Relaxed structures: amorphous Ti73Nb18Si9 oxide

A learned potential made each cell by melting and quenching, and DFT then relaxed it at 0 K.

A cell of the glass, with its volume free (Nb6O69Si3Ti24), relaxed in r2SCAN+rVV10:
102
Lattice="10.6219 0 0 0 10.6219 0 0 0 10.6219" pbc="T T T"
Nb 8.282 1.176 0.01
Ti 6.587 4.458 0.04
O 1.399 8.51 0.012
Ti 5.781 7.232 0.29
Nb 2.759 1.039 0.764
O 7.381 6.001 0.872
O 9.533 8.005 0.86
O 7.175 8.416 1.019
O 3.122 5.033 1.106
O 6.82 1.036 1.211
O 9.466 1.104 1.531
O 0.574 6.01 1.55
O 3.165 10.094 1.639
Ti 0.742 7.822 1.72
Ti 5.735 2.214 2.02
O 3.87 2.125 2.062
Ti 8.361 7.231 2.051
O 1.429 1.564 2.247
O 6.596 3.889 2.153
O 5.127 6.778 2.175
O 2.523 7.659 2.291
Nb 3.432 5.9 2.678
O 0.784 9.647 2.793
Ti 10.479 0.781 2.944
O 8.745 5.384 2.89
O 1.211 3.824 3.04
O 10.253 7.444 3.329
Si 7.43 4.565 3.416
Nb 0.205 5.333 3.353
Ti 2.96 9.601 3.391
Ti 2.634 2.651 3.5
O 7.564 8.074 3.536
O 3.808 4.232 3.632
O 4.736 9.174 3.618
O 5.972 1.736 3.763
Ti 5.677 7.696 3.871
O 9.15 10.126 4.014
O 1.832 6.021 4.069
O 2.813 0.645 4.151
O 10.205 2.061 4.222
O 6.453 5.552 4.257
O 7.944 3.344 4.353
O 4.225 6.684 4.543
Ti 0.218 8.992 4.58
O 2.026 8.512 4.76
O 10.206 4.824 5.146
Ti 6.764 2.235 5.318
Nb 7.992 9.333 5.318
O 2.495 2.682 5.366
O 0.638 10.602 5.378
Ti 5.018 5.109 5.548
Ti 9.904 3.125 5.636
O 6.333 8.282 5.598
Ti 2.456 6.89 5.759
O 9.558 8.361 5.804
O 7.25 0.485 5.927
O 5.511 3.381 5.88
Ti 2.012 0.925 6.089
O 3.178 5.141 6.209
O 3.341 10.391 6.507
O 8.389 3.007 6.735
O 0.908 6.82 6.663
O 3.613 7.774 6.831
O 0.605 2.663 6.892
O 5.608 6.033 6.945
O 8.125 6.657 6.96
Ti 2.525 3.685 7.121
Ti 6.611 7.483 7.405
O 7.839 9.251 7.365
Ti 9.87 6.781 7.492
Si 3.806 9.223 7.487
O 2.824 1.907 7.817
O 0.755 0.301 7.907
O 5.563 1.476 7.863
O 5.358 9.322 7.927
Ti 6.824 0.102 8.004
O 9.736 5.078 8.261
O 4.052 3.994 8.416
Nb 8.675 3.541 8.585
O 1.592 4.182 8.605
O 8.019 1.488 8.67
O 2.672 9.124 8.711
O 9.944 8.09 8.784
O 7.122 4.518 8.881
Ti 1.152 2.092 8.953
Ti 4.464 2.18 9.074
Ti 0.502 9.746 9.213
O 6.959 7.545 9.303
O 2.579 6.469 9.438
O 10.155 2.547 9.513
Ti 3.066 4.74 9.829
O 7.151 10.195 9.819
Si 2.787 7.992 9.917
O 9.531 10.231 10.025
O 4.116 0.691 10.099
Ti 8.294 8.682 10.07
O 1.267 0.585 10.259
O 2.562 2.783 10.28
O 5.131 5.611 10.269
O 5.385 2.986 10.611
O 8.099 3.12 10.614
O 4.253 8.161 10.561

A cell of the glass, with its volume free (Nb6O69Si3Ti24), relaxed in r2SCAN+rVV10:
102
Lattice="10.6724 0 0 0 10.6724 0 0 0 10.6724" pbc="T T T"
O 5.98 3.071 0.181
O 10.671 6.656 0.326
Ti 2.503 10.288 0.353
O 3.279 4.305 0.547
O 8.851 8.361 0.687
O 2.945 1.495 0.782
Nb 1.656 2.936 0.781
O 9.194 4.291 0.866
Ti 1.622 6.006 0.86
O 0.969 9.407 0.909
Ti 5.432 4.345 1.307
O 5.385 0.69 1.434
O 0.342 2.128 1.948
O 1.172 4.552 1.991
O 2.252 7.239 2.099
O 7 4.632 2.241
O 2.888 10.231 2.185
Si 8.49 4.003 2.318
O 6.733 9.308 2.33
O 4.84 2.934 2.369
O 9.271 10.435 2.42
Nb 8.464 8.695 2.45
Ti 4.068 1.144 2.576
O 8.457 2.42 2.696
O 4.137 5.291 2.893
O 2.551 2.707 2.986
O 8.342 6.823 3.022
Ti 1.393 9.264 2.987
Ti 9.832 1.289 3.164
O 4.937 7.815 3.254
O 10.461 8.115 3.341
O 9.54 4.604 3.475
Ti 3.482 6.944 3.494
Ti 1.171 3.715 3.746
Ti 4.109 3.747 3.93
O 0.754 10.634 3.896
Ti 5.896 9.291 3.988
Nb 9.84 6.458 4.11
O 4.339 10.346 4.074
O 1.005 5.707 4.322
O 2.478 8.531 4.339
O 4.597 1.969 4.482
O 7.797 8.828 4.576
O 0.326 2.336 4.678
O 9.201 0.769 4.996
O 2.574 4.015 5.021
O 6.561 0.261 5.058
O 5.425 4.371 5.136
O 3.641 6.399 5.505
Si 5.371 1.178 5.667
O 5.248 8.655 5.695
Ti 3.367 9.606 5.685
Ti 8.235 10.067 5.808
O 9.392 6.553 5.932
Nb 0.328 0.818 5.983
Ti 1.975 5.581 6.105
O 1.796 10.358 6.236
O 9.983 9.424 6.372
O 8.103 4.07 6.492
O 4.192 0.506 6.602
O 0.441 4.364 6.575
O 1.245 7.189 6.572
O 6.027 2.238 6.7
Nb 6.264 4.113 6.725
Ti 4.816 7.204 6.702
O 6.341 6.181 6.993
O 1.667 2.05 7.173
Ti 9.533 4.975 7.196
O 3.458 8.611 7.29
Ti 10.512 7.941 7.447
O 7.378 9.931 7.419
O 9.906 1.179 7.49
O 2.451 4.938 7.81
Ti 3.283 1.321 8.224
Ti 1.218 3.501 8.274
O 5.328 4.352 8.404
O 10.157 6.252 8.38
O 4.262 6.666 8.429
O 9.894 3.713 8.648
O 9.046 8.535 8.783
Si 7.511 9.166 8.84
O 0.97 8.459 8.895
O 6.492 7.924 8.98
Ti 2.903 7.999 9.001
O 4.963 1.129 9.137
O 2.999 2.999 9.079
Ti 6.333 6.117 9.083
O 2.385 0.184 9.155
Ti 9.659 1.602 9.27
Ti 3.706 4.879 9.438
O 7.961 5.466 9.366
O 7.985 1.919 9.78
O 0.694 2.13 9.934
O 2.583 6.448 10.004
O 7.104 10.166 10.044
O 9.904 10.632 10.035
Ti 9.775 5.203 10.098
O 0.992 4.487 10.175
Ti 10.255 8.918 10.3
Nb 6.255 1.206 10.412
O 3.558 8.945 10.358
O 5.257 5.658 10.558

A cell of the glass, with its volume free (Nb6O69Si3Ti24), relaxed in r2SCAN+rVV10:
102
Lattice="10.7796 0 0 0 10.7796 0 0 0 10.7796" pbc="T T T"
O 6.037 2.499 0.048
Nb 2.587 2.98 0.051
Ti 0.415 9.36 0.059
O 4.16 4.256 0.306
O 10.574 5.465 0.333
O 4.875 6.847 0.336
O 9.498 8.941 0.469
O 3.045 1.346 0.644
Ti 7.781 2.076 0.719
O 8.414 3.809 0.794
Ti 5.809 8.51 0.945
O 7.319 9.649 0.988
O 8.405 6.548 1.084
Si 4.744 5.465 1.213
O 4.596 9.752 1.235
O 9.649 1.658 1.357
O 1.886 3.787 1.55
Ti 2.913 10.372 1.52
O 0.853 10.515 1.601
O 6.07 4.933 1.964
Ti 10 5.81 2.008
Ti 8.472 8.6 2.212
O 7.137 1.512 2.305
O 2.377 8.578 2.422
O 3.842 5.96 2.497
O 6.59 7.851 2.482
O 10.123 7.547 2.648
Nb 10.435 0.804 2.714
O 1.215 5.815 2.779
O 10.318 4.087 2.935
O 9.204 10.195 2.894
Si 1.188 3.948 3.016
O 3.291 0.37 3.153
O 1.117 2.215 3.266
Nb 2.576 7.043 3.327
Ti 6.817 5.193 3.582
O 8.605 5.645 3.619
O 8.27 8.252 4.145
O 6.413 10.299 4.136
Nb 6.971 1.346 4.169
O 9.109 1.873 4.186
O 7.3 3.557 4.23
O 4.509 8.652 4.171
O 5.223 1.717 4.433
O 1.897 4.033 4.512
Ti 6.333 8.173 4.53
Ti 9.805 7.293 4.633
Nb 4.329 10.526 4.577
Ti 9.206 3.968 4.664
O 6.081 6.343 4.732
O 0.388 0.539 4.764
O 0.436 8.372 4.906
O 10.564 5.592 5.088
Ti 1.468 2.185 5.194
O 2.544 6.739 5.211
O 2.673 10.044 5.448
O 10.649 2.967 5.755
Ti 9.664 1.214 5.991
O 3.127 1.937 6.037
Ti 1.454 5.513 5.983
Ti 0.985 9.763 5.988
O 7.744 1.343 6.172
O 6.716 8.671 6.209
O 8.495 4.526 6.273
O 9.058 7.347 6.418
O 9.645 10.133 6.394
O 4.988 10.776 6.452
O 2.541 4.361 6.948
O 0.951 0.971 7.034
Ti 8.254 9.099 7.104
Ti 8.427 5.936 7.379
Nb 4.07 1.182 7.476
O 0.746 6.147 7.559
O 1.413 8.969 7.551
O 6.788 6.559 7.814
O 9.474 1.794 7.885
O 5.713 2.011 8.083
Ti 7.591 1.554 8.196
O 7.378 10.382 8.199
Si 3.165 4.465 8.402
O 4.63 5.135 8.512
O 3.996 7.797 8.615
O 3.251 10.735 8.576
Ti 0.269 1.292 8.677
O 8.807 8.474 8.751
O 3.568 2.922 8.928
O 7.567 3.309 8.88
Ti 2.638 8.942 8.877
O 9.357 5.633 8.961
Ti 5.524 6.823 9.097
Ti 0.509 6.066 9.372
Ti 5.802 3.564 9.463
O 2.081 4.964 9.526
O 0.01 10.521 9.538
O 1.037 2.485 9.796
O 0.964 7.746 9.847
O 6.424 8.39 9.878
Ti 7.963 9.609 9.923
O 8.065 0.87 10.06
O 6.567 5.312 10.063
Ti 8.343 5.276 10.576
O 2.377 9.52 10.643

A cell of the glass, with its volume free (Nb6O69Si3Ti24), relaxed in r2SCAN+rVV10:
102
Lattice="10.8718 0 0 0 10.8718 0 0 0 10.8718" pbc="T T T"
O 8.881 0.059 0.651
O 1.921 6.634 0.711
O 5.87 2.573 0.842
O 4.459 4.841 0.815
Ti 7.566 1.391 0.922
O 8.635 2.905 0.902
O 4.643 7.582 0.992
O 2.588 1.728 1.073
O 7.521 8.624 1.052
Ti 6.132 4.329 1.207
Ti 4.467 1.166 1.269
O 0.493 3.555 1.307
Nb 5.747 9.116 1.286
Ti 9.292 9.188 1.257
O 9.599 7.131 1.372
O 6.124 0.123 1.479
Ti 3.57 6.264 1.461
O 7.539 5.629 1.632
O 1.214 9.134 1.65
O 3.863 10.169 1.73
Nb 1.209 2.326 2.452
Ti 2.448 9.803 2.834
O 4.444 1.816 2.872
O 7.393 1.831 2.939
Nb 9.036 6.203 3.032
O 9.647 9.655 2.969
O 1.257 0.402 3.06
O 5.822 4.232 3.199
O 4.01 6.142 3.211
O 5.851 8.806 3.214
O 10.353 1.995 3.338
O 8.88 4.399 3.56
O 2.365 8.186 3.747
O 2.191 3.168 3.814
Ti 10.377 0.109 3.967
Ti 5.951 2.111 4.016
O 7.928 7.279 3.951
Si 5.023 5.306 4.155
O 10.555 6.411 4.16
Ti 8.759 2.793 4.407
O 3.291 10.275 4.578
Ti 6.445 8.222 4.757
O 8.831 0.747 4.898
O 5.869 0.426 5.002
O 7.087 2.865 5.226
Si 3.06 3.272 5.226
O 4.113 4.482 5.177
O 5.85 6.33 5.156
O 4.137 2.064 5.436
Ti 2.862 8.449 5.446
O 0.283 10.284 5.408
O 4.821 8.523 5.755
Ti 7.424 0.25 5.927
O 7.532 9.311 5.863
Ti 3.881 0.278 6.04
O 9.658 3.059 5.988
Ti 10.678 6.763 5.957
O 3.216 6.722 6.284
O 1.102 7.955 6.278
O 2.037 3.587 6.406
O 2.183 1.138 6.481
O 9.186 7.338 6.761
O 2.732 9.717 7.005
Ti 1.074 10.803 7.009
O 0.582 5.61 7.141
Nb 5.001 6.928 7.148
O 7.421 1.252 7.482
O 10.299 0.865 7.633
Ti 9.225 2.63 7.709
O 6.421 7.978 7.73
O 4.949 10.802 7.671
O 5.67 5.36 7.897
Ti 1.968 6.822 7.855
Ti 1.447 4.004 8.04
Ti 8.223 8.232 8.009
O 7.946 3.919 8.062
O 3.853 7.734 8.466
O 8.84 9.829 8.617
Ti 5.937 1.238 8.706
O 10.628 3.469 8.676
O 2.476 5.321 8.742
O 5.552 2.99 8.799
Si 6.537 4.279 8.751
O 0.931 7.693 9.026
O 1.147 10.763 9.021
O 2.22 2.64 9.118
Ti 4.163 9.602 9.102
Nb 10.06 0.167 9.518
O 8.384 7.242 9.5
O 9.079 1.821 9.567
O 3.987 0.657 9.978
O 6.846 0.887 10.12
Ti 2.147 1.22 10.089
O 5.52 9.325 10.129
O 6.865 4.878 10.255
O 2.787 9.216 10.316
O 9.766 4.97 10.547
O 10.438 9.262 10.626
Ti 10.092 3.134 10.718
O 0.299 1.39 10.824
Nb 1.325 8.26 10.831
Ti 8.456 6.067 10.866

A cell of the glass, with its volume free (Nb6O69Si3Ti24), relaxed in r2SCAN+rVV10:
102
Lattice="10.5759 0 0 0 10.5759 0 0 0 10.5759" pbc="T T T"
O 9.795 10.402 0.011
O 8.437 2.124 0.059
O 0.971 3.213 0.347
O 3.753 9.682 0.283
O 4.218 7.044 0.398
Ti 0.325 6.54 0.723
O 3.24 2.222 0.94
O 9.072 5.562 0.932
O 6.144 8.827 0.945
Ti 1.55 1.376 1.129
Ti 2.61 4.155 1.07
O 5.655 0.774 1.259
O 6.448 6.06 1.341
Ti 5.145 2.561 1.373
Si 5.48 7.347 1.358
O 1.715 5.663 1.709
O 6.959 3.334 1.83
Ti 8.588 2.186 1.878
O 4.223 4.367 1.94
O 8.375 8.86 1.871
O 10.418 1.793 2.063
Ti 7.735 5.031 2.089
O 1.732 10.454 2.111
Ti 6.656 10.067 2.523
O 10.543 7.048 2.559
O 7.897 0.773 2.735
O 1.864 3.161 2.833
O 5.159 7.662 2.931
O 9.135 3.625 3.05
O 4.858 2.365 3.308
O 8.084 6.274 3.433
Nb 9.096 8.095 3.494
O 2.568 8.199 3.625
Nb 0.299 2.953 3.758
Ti 4.501 4.123 3.832
Ti 1.373 6.323 3.798
Ti 1.698 9.917 3.804
O 10.478 9.165 3.852
O 5.634 10.528 3.936
O 6.084 4.888 4.065
O 7.439 9.095 4.106
O 0.528 4.864 4.241
O 3.303 5.74 4.16
O 3.143 0.412 4.296
O 0.518 0.976 4.265
Ti 4.081 7.395 4.372
Ti 4.5 1.208 4.985
Ti 7.228 6.061 5.121
O 6.651 1.722 5.31
O 4.034 3.162 5.415
O 8.798 7.401 5.381
O 1.244 7.076 5.51
Ti 7.066 10.281 5.484
O 9.301 2.313 5.676
O 1.111 2.752 5.746
O 5.737 7.059 5.663
O 1.293 9.82 5.907
O 9.018 10.225 5.891
Nb 10.473 0.779 6.085
O 7.811 4.668 6.086
O 3.681 8.316 6.054
O 5.333 10.321 6.308
Nb 7.566 2.795 6.476
Ti 2.601 3.016 6.638
Ti 1.867 8.246 6.732
O 3.266 1.206 6.773
O 7.165 8.874 6.845
Ti 5.318 8.605 7.023
Ti 9.001 8.163 7.118
O 2.57 4.759 7.271
O 7.899 1.281 7.68
O 6.137 3.202 7.689
O 8.766 6.596 7.827
O 0.283 8.183 7.791
O 0.13 0.469 8.006
O 2.934 7.055 8.322
O 2.309 9.495 8.448
Ti 2.802 0.812 8.535
O 2.085 2.56 8.465
Si 3.305 5.493 8.51
O 4.916 5.305 8.558
O 9.904 2.808 8.704
O 9.002 9.408 8.652
O 5.003 8.823 8.799
Si 5.945 4.12 9.019
O 4.489 0.965 9.131
Nb 8.969 1.056 9.207
Ti 0.733 3.761 9.253
O 7.421 4.709 9.353
Nb 0.411 9.328 9.429
O 0.065 5.505 9.641
Ti 8.575 6.06 9.602
O 7.382 7.416 9.841
O 2.678 4.808 9.868
Ti 3.327 8.242 9.907
O 7.245 10.479 9.916
O 1.534 0.505 10.107
Ti 5.335 10.355 10.179
O 5.377 3.283 10.261
O 9.779 7.837 10.395
O 1.525 8.028 10.533
Ti 8.123 8.919 10.521

A cell of the glass, with its volume free (Nb6O69Si3Ti24), relaxed in r2SCAN+rVV10:
102
Lattice="10.5814 0 0 0 10.5814 0 0 0 10.5814" pbc="T T T"
O 5.4 6.827 -0.001
Ti 7.781 7.42 0.168
O 6.703 9.062 0.331
O 1.132 2.507 0.521
O 5.765 4.002 0.664
O 0.715 8.381 0.725
Ti 7.164 2.707 0.818
O 3.262 7.687 0.764
Nb 0.599 6.455 0.941
O 10.572 4.576 1.249
O 9.22 6.764 1.208
O 4.314 9.814 1.177
O 7.22 0.702 1.288
Ti 5.122 8.124 1.333
O 9.468 10.197 1.34
Nb 2.432 9.6 1.381
O 9.094 2.434 1.566
O 3.287 4.1 1.753
Ti 2.368 2.485 1.979
O 6.881 7.258 2.043
O 2.338 0.62 2.299
Ti 4.975 3.931 2.423
O 1.645 6.277 2.415
Nb 8.672 0.835 2.648
O 6.46 2.679 2.629
O 8.298 4.766 2.66
Ti 9.9 3.882 2.904
Ti 8.232 6.558 3.019
O 1.756 8.794 3.065
O 1.025 2.674 3.205
O 4.39 7.79 3.151
O 4.138 2.391 3.261
O 9.53 7.927 3.325
O 5.408 5.16 3.67
Ti 2.687 7.193 3.681
O 10.09 10.573 3.67
O 7.361 0.594 3.944
O 4.845 10.407 3.968
O 9.342 2.377 4.105
Nb 5.613 1.512 4.171
O 10.344 5.026 4.217
Ti 0.15 8.808 4.261
O 6.935 8.834 4.815
Nb 0.653 1.302 4.878
O 3.225 5.857 4.926
O 1.049 7.159 4.924
O 8.141 6.322 4.98
Ti 4.909 8.853 4.962
Si 4.831 5.588 5.136
O 6.89 2.926 5.201
O 1.177 10.215 5.343
O 3.169 8.297 5.364
O 2.111 2.213 5.622
O 5.559 6.953 5.643
Ti 10.069 5.992 5.745
O 9.664 8.097 5.845
O 4.846 1.669 5.934
Ti 8.628 2.749 5.861
O 4.877 4.37 6.172
Nb 7.526 7.815 6.154
O 10.009 1.45 6.362
O 9.25 4.278 6.543
Ti 2.249 7.108 6.532
O 5.019 9.576 6.612
O 0.993 5.489 6.832
Ti 5.996 3.142 6.92
Ti 3.249 1.953 7.048
O 8.413 9.599 7.155
O 7.736 1.905 7.336
O 9.04 6.589 7.52
O 1.118 8.005 7.598
O 6.934 4.403 7.806
O 3.114 6.108 7.825
Ti 9.938 8.409 7.783
Ti 8.956 0.588 7.929
O 6.578 7.935 7.855
O 2.645 0.656 8.052
Si 5.353 9.02 8.106
O 4.706 2.633 8.191
O 2.109 3.097 8.236
Ti 1.766 4.899 8.456
Ti 8.518 4.952 8.472
O 10.487 10.057 8.472
O 4.075 8.253 8.743
O 5.792 10.292 8.983
O 10.42 4.546 9.095
O 10.42 1.811 9.189
Ti 1.71 1.505 9.481
O 8.288 0.235 9.627
O 3.678 4.743 9.679
O 7.749 6.029 9.698
O 9.234 8.235 9.67
Ti 3.751 6.728 9.759
Ti 4.541 3.163 9.968
O 8.276 3.504 10.019
O 1.633 6.153 9.962
O 6.129 1.762 10.199
Si 6.748 0.095 10.289
Ti 10.078 3.235 10.388
Ti 10.186 9.717 10.392
O 1.495 10.465 10.476
O 3.356 1.961 10.561
